Relaxed structures: AgBiF4

In AgBiF4, a fraction x of the Bi atoms was replaced by Sb. Every composition used one cell of 12 atoms with 2 of these sites, and the atoms and the lattice relaxed.

AgBiF4 (P4/mmm), relaxed in r2SCAN (VASP):
{"group": "P4/mmm", "cell": {"a": 3.96, "c": 5.806}, "sites": [["Ag", "1a", 0, 0, 0], ["Bi", "1d", 0.5, 0.5, 0.5], ["F", "4i", 0, 0.5, 0.2728]]}

AgBiF4 (P4/mmm), relaxed in PBEsol (GPAW):
{"group": "P4/mmm", "cell": {"a": 3.945, "c": 5.792}, "sites": [["Ag", "1a", 0, 0, 0], ["Bi", "1d", 0.5, 0.5, 0.5], ["F", "4i", 0, 0.5, 0.2721]]}

AgBiF4 (P4/mmm), relaxed in PBEsol+D3(BJ) (VASP):
{"group": "P4/mmm", "cell": {"a": 3.927, "c": 5.716}, "sites": [["Ag", "1a", 0, 0, 0], ["Bi", "1d", 0.5, 0.5, 0.5], ["F", "4i", 0, 0.5, 0.2694]]}

AgBiF4 (P4/mmm), relaxed in rMS-RPBEl (VASP):
{"group": "P4/mmm", "cell": {"a": 4.015, "c": 6.026}, "sites": [["Ag", "1a", 0, 0, 0], ["Bi", "1d", 0.5, 0.5, 0.5], ["F", "4i", 0, 0.5, 0.2793]]}

AgBiF4 (P4/mmm), relaxed in CAM-B3LYP (VASP):
{"group": "P4/mmm", "cell": {"a": 3.972, "c": 5.862}, "sites": [["Ag", "1a", 0, 0, 0], ["Bi", "1d", 0.5, 0.5, 0.5], ["F", "4i", 0, 0.5, 0.2767]]}

AgBiF4 (P4/mmm), relaxed in WC (SIESTA):
{"group": "P4/mmm", "cell": {"a": 3.971, "c": 5.764}, "sites": [["Ag", "1a", 0, 0, 0], ["Bi", "1d", 0.5, 0.5, 0.5], ["F", "4i", 0, 0.5, 0.2687]]}

Ag2BiSbF8 (I4/mmm), unstable to distortion according to a learned potential, relaxed in PBEsol (GPAW):
{"group": "I4/mmm", "cell": {"a": 5.519, "c": 11.602}, "sites": [["Ag", "4d", 0, 0.5, 0.25], ["Bi", "2a", 0, 0, 0], ["F", "16m", 0.2461, 0.2461, 0.3875], ["Sb", "2b", 0, 0, 0.5]]}

Ag2BiSbF8 (I4/mmm), unstable to distortion according to a learned potential, relaxed in PBEsol+D3(BJ) (VASP):
{"group": "I4/mmm", "cell": {"a": 5.49, "c": 11.458}, "sites": [["Ag", "4d", 0, 0.5, 0.25], ["Bi", "2a", 0, 0, 0], ["F", "16m", 0.2458, 0.2458, 0.3864], ["Sb", "2b", 0, 0, 0.5]]}

Ag2BiSbF8 (I4/mmm), unstable to distortion according to a learned potential, relaxed in rMS-RPBEl (VASP):
{"group": "I4/mmm", "cell": {"a": 5.611, "c": 12.058}, "sites": [["Ag", "4d", 0, 0.5, 0.25], ["Bi", "2a", 0, 0, 0], ["F", "16m", 0.2459, 0.2459, 0.3911], ["Sb", "2b", 0, 0, 0.5]]}

Ag2BiSbF8 (I4/mmm), unstable to distortion according to a learned potential, relaxed in CAM-B3LYP (VASP):
{"group": "I4/mmm", "cell": {"a": 5.554, "c": 11.738}, "sites": [["Ag", "4d", 0, 0.5, 0.25], ["Bi", "2a", 0, 0, 0], ["F", "16m", 0.246, 0.246, 0.3898], ["Sb", "2b", 0, 0, 0.5]]}

Ag2BiSbF8 (I4/mmm), unstable to distortion according to a learned potential, relaxed in HSE06 (VASP):
{"group": "I4/mmm", "cell": {"a": 5.552, "c": 11.832}, "sites": [["Ag", "4d", 0, 0.5, 0.25], ["Bi", "2a", 0, 0, 0], ["F", "16m", 0.2459, 0.2459, 0.3905], ["Sb", "2b", 0, 0, 0.5]]}

Ag2BiSbF8 (I4/mmm), unstable to distortion according to a learned potential, relaxed in WC (SIESTA):
{"group": "I4/mmm", "cell": {"a": 5.559, "c": 11.553}, "sites": [["Ag", "4d", 0, 0.5, 0.25], ["Bi", "2a", 0, 0, 0], ["F", "16m", 0.2464, 0.2464, 0.3857], ["Sb", "2b", 0, 0, 0.5]]}

AgSbF4 (P4/mmm), relaxed in r2SCAN (VASP):
{"group": "P4/mmm", "cell": {"a": 3.86, "c": 5.835}, "sites": [["Ag", "1a", 0, 0, 0], ["F", "4i", 0, 0.5, 0.2796], ["Sb", "1d", 0.5, 0.5, 0.5]]}

AgSbF4 (P4/mmm), relaxed in PBEsol (GPAW):
{"group": "P4/mmm", "cell": {"a": 3.859, "c": 5.816}, "sites": [["Ag", "1a", 0, 0, 0], ["F", "4i", 0, 0.5, 0.2779], ["Sb", "1d", 0.5, 0.5, 0.5]]}

AgSbF4 (P4/mmm), relaxed in PBEsol+D3(BJ) (VASP):
{"group": "P4/mmm", "cell": {"a": 3.835, "c": 5.749}, "sites": [["Ag", "1a", 0, 0, 0], ["F", "4i", 0, 0.5, 0.2762], ["Sb", "1d", 0.5, 0.5, 0.5]]}

AgSbF4 (P4/mmm), relaxed in WC (SIESTA):
{"group": "P4/mmm", "cell": {"a": 3.891, "c": 5.795}, "sites": [["Ag", "1a", 0, 0, 0], ["F", "4i", 0, 0.5, 0.2742], ["Sb", "1d", 0.5, 0.5, 0.5]]}
